Relaxed surfaces of CsRh3O6 (Cm)

Miller indices refer to the conventional cell with roughly a = 5.3 Å, b = 9.2 Å, c = 7.2 Å, beta = 104.3°. A slab's termination, or an adsorbate's site, needn't be the most stable one. Unless it was free, the lattice is the bulk crystal's, which may come from another functional.

A (001) slab with O added as an adsorbate (4 Cs, 25 O and 12 Rh atoms), relaxed in RPBE with the first 33 atoms held:
41
Lattice="5.3975 0 0 0 9.3436 0 0 0 30.8954" pbc="T T F"
Cs 2.685 4.672 7.295
O 3.568 3.108 9.546
O 0.878 4.672 9.537
O 3.568 6.236 9.546
O 3.588 0 9.602
O 0.87 1.566 9.596
O 0.87 7.778 9.596
Rh 1.779 0 10.517
Rh 4.47 1.562 10.541
Rh 1.772 3.11 10.541
Rh 4.478 4.672 10.517
Rh 1.772 6.234 10.541
Rh 4.47 7.782 10.541
O 5.38 0 11.483
O 2.671 1.551 11.504
O 5.369 3.121 11.504
O 2.681 4.672 11.483
O 5.369 6.223 11.504
O 2.671 7.792 11.504
Cs 1.768 0 14.198
Cs 4.467 4.672 14.198
O 0 0 16.827
O 2.68 1.562 16.825
O 5.379 3.11 16.825
O 2.699 4.672 16.827
O 5.379 6.233 16.825
O 2.68 7.782 16.825
Rh 3.591 0 17.774
Rh 0.885 1.562 17.799
Rh 3.584 3.11 17.799
Rh 0.892 4.672 17.774
Rh 3.584 6.234 17.799
Rh 0.885 7.782 17.799
O 1.809 3.094 18.729
O 1.806 6.25 18.685
O 4.473 7.796 18.745
O 1.794 0.002 18.768
O 4.478 1.549 18.793
O 3.974 4.664 19.127
O 5.296 4.664 19.557
Cs 2.637 1.61 21.056

A (001) slab with O added as an adsorbate (4 Cs, 25 O and 12 Rh atoms), relaxed in RPBE with the first 33 atoms held:
41
Lattice="5.3975 0 0 0 9.3436 0 0 0 30.8954" pbc="T T F"
Cs 3.599 0 7.303
O 1.796 0 9.615
O 4.484 1.551 9.61
O 4.484 7.793 9.61
O 1.784 3.118 9.662
O 4.489 4.672 9.683
O 1.784 6.226 9.662
Rh 3.591 0 10.621
Rh 0.885 1.562 10.597
Rh 3.584 3.11 10.597
Rh 0.892 4.672 10.621
Rh 3.584 6.234 10.597
Rh 0.885 7.782 10.597
O 0 0 11.569
O 2.68 1.562 11.57
O 5.379 3.11 11.57
O 2.699 4.672 11.569
O 5.379 6.233 11.57
O 2.68 7.782 11.57
Cs 1.768 0 14.198
Cs 4.467 4.672 14.198
O 5.38 0 16.913
O 2.671 1.551 16.891
O 5.369 3.121 16.891
O 2.681 4.672 16.913
O 5.369 6.223 16.891
O 2.671 7.792 16.891
Rh 1.779 0 17.879
Rh 4.47 1.562 17.854
Rh 1.772 3.11 17.854
Rh 4.478 4.672 17.879
Rh 1.772 6.234 17.854
Rh 4.47 7.782 17.854
O 3.554 3.113 18.821
O 0.891 4.692 18.84
O 0.875 7.748 18.796
O 3.599 9.322 18.776
O 3.567 6.23 18.855
O 0.62 2.017 19.201
O 1.291 0.884 19.641
Cs 2.671 4.626 21.125

A (001) slab with O added as an adsorbate (4 Cs, 25 O and 12 Rh atoms), relaxed in RPBE with the first 33 atoms held:
41
Lattice="5.3975 0 0 0 9.3436 0 0 0 30.8954" pbc="T T F"
Cs 2.685 4.672 7.295
O 3.568 3.108 9.546
O 0.878 4.672 9.537
O 3.568 6.236 9.546
O 3.588 0 9.602
O 0.87 1.566 9.596
O 0.87 7.778 9.596
Rh 1.779 0 10.517
Rh 4.47 1.562 10.541
Rh 1.772 3.11 10.541
Rh 4.478 4.672 10.517
Rh 1.772 6.234 10.541
Rh 4.47 7.782 10.541
O 5.38 0 11.483
O 2.671 1.551 11.504
O 5.369 3.121 11.504
O 2.681 4.672 11.483
O 5.369 6.223 11.504
O 2.671 7.792 11.504
Cs 1.768 0 14.198
Cs 4.467 4.672 14.198
O 0 0 16.827
O 2.68 1.562 16.825
O 5.379 3.11 16.825
O 2.699 4.672 16.827
O 5.379 6.233 16.825
O 2.68 7.782 16.825
Rh 3.591 0 17.774
Rh 0.885 1.562 17.799
Rh 3.584 3.11 17.799
Rh 0.892 4.672 17.774
Rh 3.584 6.234 17.799
Rh 0.885 7.782 17.799
O 1.799 -0.001 18.737
O 4.487 4.672 18.697
O 1.779 6.223 18.727
O 4.477 7.792 18.71
O 1.788 3.122 18.753
O 4.497 1.554 18.868
O 4.492 1.541 20.276
Cs 1.793 1.562 21.398

A (001) slab (4 Cs, 24 O and 12 Rh atoms), relaxed in RPBE with the first 33 atoms held:
40
Lattice="5.3975 0 0 0 9.3436 0 0 0 30.8954" pbc="T T F"
Cs 2.685 4.672 7.295
O 3.568 3.108 9.546
O 0.878 4.672 9.537
O 3.568 6.236 9.546
O 3.588 0 9.602
O 0.87 1.566 9.596
O 0.87 7.778 9.596
Rh 1.779 0 10.517
Rh 4.47 1.562 10.541
Rh 1.772 3.11 10.541
Rh 4.478 4.672 10.517
Rh 1.772 6.234 10.541
Rh 4.47 7.782 10.541
O 5.38 0 11.483
O 2.671 1.551 11.504
O 5.369 3.121 11.504
O 2.681 4.672 11.483
O 5.369 6.223 11.504
O 2.671 7.792 11.504
Cs 1.768 0 14.198
Cs 4.467 4.672 14.198
O 0 0 16.827
O 2.68 1.562 16.825
O 5.379 3.11 16.825
O 2.699 4.672 16.827
O 5.379 6.233 16.825
O 2.68 7.782 16.825
Rh 3.591 0 17.774
Rh 0.885 1.562 17.799
Rh 3.584 3.11 17.799
Rh 0.892 4.672 17.774
Rh 3.584 6.234 17.799
Rh 0.885 7.782 17.799
O 4.492 4.669 18.717
O 1.78 6.223 18.726
O 4.481 7.795 18.734
O 1.794 -0.001 18.766
O 4.491 1.551 18.791
O 1.783 3.121 18.782
Cs 2.672 1.542 21.028

A (001) slab with Cl added as an adsorbate (1 Cl, 4 Cs, 24 O and 12 Rh atoms), relaxed in RPBE with the first 33 atoms held:
41
Lattice="5.3975 0 0 0 9.3436 0 0 0 30.8954" pbc="T T F"
Cs 2.685 4.672 7.295
O 3.568 3.108 9.546
O 0.878 4.672 9.537
O 3.568 6.236 9.546
O 3.588 0 9.602
O 0.87 1.566 9.596
O 0.87 7.778 9.596
Rh 1.779 0 10.517
Rh 4.47 1.562 10.541
Rh 1.772 3.11 10.541
Rh 4.478 4.672 10.517
Rh 1.772 6.234 10.541
Rh 4.47 7.782 10.541
O 5.38 0 11.483
O 2.671 1.551 11.504
O 5.369 3.121 11.504
O 2.681 4.672 11.483
O 5.369 6.223 11.504
O 2.671 7.792 11.504
Cs 1.768 0 14.198
Cs 4.467 4.672 14.198
O 0 0 16.827
O 2.68 1.562 16.825
O 5.379 3.11 16.825
O 2.699 4.672 16.827
O 5.379 6.233 16.825
O 2.68 7.782 16.825
Rh 3.591 0 17.774
Rh 0.885 1.562 17.799
Rh 3.584 3.11 17.799
Rh 0.892 4.672 17.774
Rh 3.584 6.234 17.799
Rh 0.885 7.782 17.799
O 1.798 0 18.714
O 4.482 1.549 18.737
O 1.784 3.12 18.711
O 4.49 4.672 18.694
O 1.784 6.224 18.706
O 4.481 7.795 18.736
Cs 3.779 9.235 21.967
Cl 1.081 8.201 23.446

A (001) slab with Cl added as an adsorbate (1 Cl, 4 Cs, 24 O and 12 Rh atoms), relaxed in RPBE with the first 33 atoms held:
41
Lattice="5.3975 0 0 0 9.3436 0 0 0 30.8954" pbc="T T F"
Cs 3.599 0 7.303
O 1.796 0 9.615
O 4.484 1.551 9.61
O 4.484 7.793 9.61
O 1.784 3.118 9.662
O 4.489 4.672 9.683
O 1.784 6.226 9.662
Rh 3.591 0 10.621
Rh 0.885 1.562 10.597
Rh 3.584 3.11 10.597
Rh 0.892 4.672 10.621
Rh 3.584 6.234 10.597
Rh 0.885 7.782 10.597
O 0 0 11.569
O 2.68 1.562 11.57
O 5.379 3.11 11.57
O 2.699 4.672 11.569
O 5.379 6.233 11.57
O 2.68 7.782 11.57
Cs 1.768 0 14.198
Cs 4.467 4.672 14.198
O 5.38 0 16.913
O 2.671 1.551 16.891
O 5.369 3.121 16.891
O 2.681 4.672 16.913
O 5.369 6.223 16.891
O 2.671 7.792 16.891
Rh 1.779 0 17.879
Rh 4.47 1.562 17.854
Rh 1.772 3.11 17.854
Rh 4.478 4.672 17.879
Rh 1.772 6.234 17.854
Rh 4.47 7.782 17.854
O 3.586 0 18.774
O 0.869 1.564 18.775
O 3.566 3.111 18.799
O 0.887 4.672 18.8
O 3.566 6.232 18.802
O 0.869 7.78 18.78
Cs 2.626 4.573 22.017
Cl 5.325 3.51 23.48

A (001) slab (4 Cs, 24 O and 12 Rh atoms), relaxed in RPBE with the first 33 atoms held:
40
Lattice="5.3975 0 0 0 9.3436 0 0 0 30.8954" pbc="T T F"
Cs 2.685 4.672 7.295
O 3.568 3.108 9.546
O 0.878 4.672 9.537
O 3.568 6.236 9.546
O 3.588 0 9.602
O 0.87 1.566 9.596
O 0.87 7.778 9.596
Rh 1.779 0 10.517
Rh 4.47 1.562 10.541
Rh 1.772 3.11 10.541
Rh 4.478 4.672 10.517
Rh 1.772 6.234 10.541
Rh 4.47 7.782 10.541
O 5.38 0 11.483
O 2.671 1.551 11.504
O 5.369 3.121 11.504
O 2.681 4.672 11.483
O 5.369 6.223 11.504
O 2.671 7.792 11.504
Cs 1.768 0 14.198
Cs 4.467 4.672 14.198
O 0 0 16.827
O 2.68 1.562 16.825
O 5.379 3.11 16.825
O 2.699 4.672 16.827
O 5.379 6.233 16.825
O 2.68 7.782 16.825
Rh 3.591 0 17.774
Rh 0.885 1.562 17.799
Rh 3.584 3.11 17.799
Rh 0.892 4.672 17.774
Rh 3.584 6.234 17.799
Rh 0.885 7.782 17.799
O 1.784 3.118 18.733
O 4.489 4.672 18.712
O 1.784 6.226 18.733
O 1.796 0 18.779
O 4.484 1.551 18.784
O 4.484 7.793 18.784
Cs 3.593 0.003 21.091

A (001) slab with Cl added as an adsorbate (1 Cl, 4 Cs, 24 O and 12 Rh atoms), relaxed in RPBE with the first 33 atoms held:
41
Lattice="5.3975 0 0 0 9.3436 0 0 0 30.8954" pbc="T T F"
Cs 2.685 4.672 7.295
O 3.568 3.108 9.546
O 0.878 4.672 9.537
O 3.568 6.236 9.546
O 3.588 0 9.602
O 0.87 1.566 9.596
O 0.87 7.778 9.596
Rh 1.779 0 10.517
Rh 4.47 1.562 10.541
Rh 1.772 3.11 10.541
Rh 4.478 4.672 10.517
Rh 1.772 6.234 10.541
Rh 4.47 7.782 10.541
O 5.38 0 11.483
O 2.671 1.551 11.504
O 5.369 3.121 11.504
O 2.681 4.672 11.483
O 5.369 6.223 11.504
O 2.671 7.792 11.504
Cs 1.768 0 14.198
Cs 4.467 4.672 14.198
O 0 0 16.827
O 2.68 1.562 16.825
O 5.379 3.11 16.825
O 2.699 4.672 16.827
O 5.379 6.233 16.825
O 2.68 7.782 16.825
Rh 3.591 0 17.774
Rh 0.885 1.562 17.799
Rh 3.584 3.11 17.799
Rh 0.892 4.672 17.774
Rh 3.584 6.234 17.799
Rh 0.885 7.782 17.799
O 1.796 0.002 18.719
O 4.482 1.551 18.734
O 1.785 3.118 18.733
O 4.492 4.671 18.696
O 1.782 6.223 18.71
O 4.482 7.793 18.713
Cs 2.733 1.465 21.936
Cl 0.035 1.382 23.723
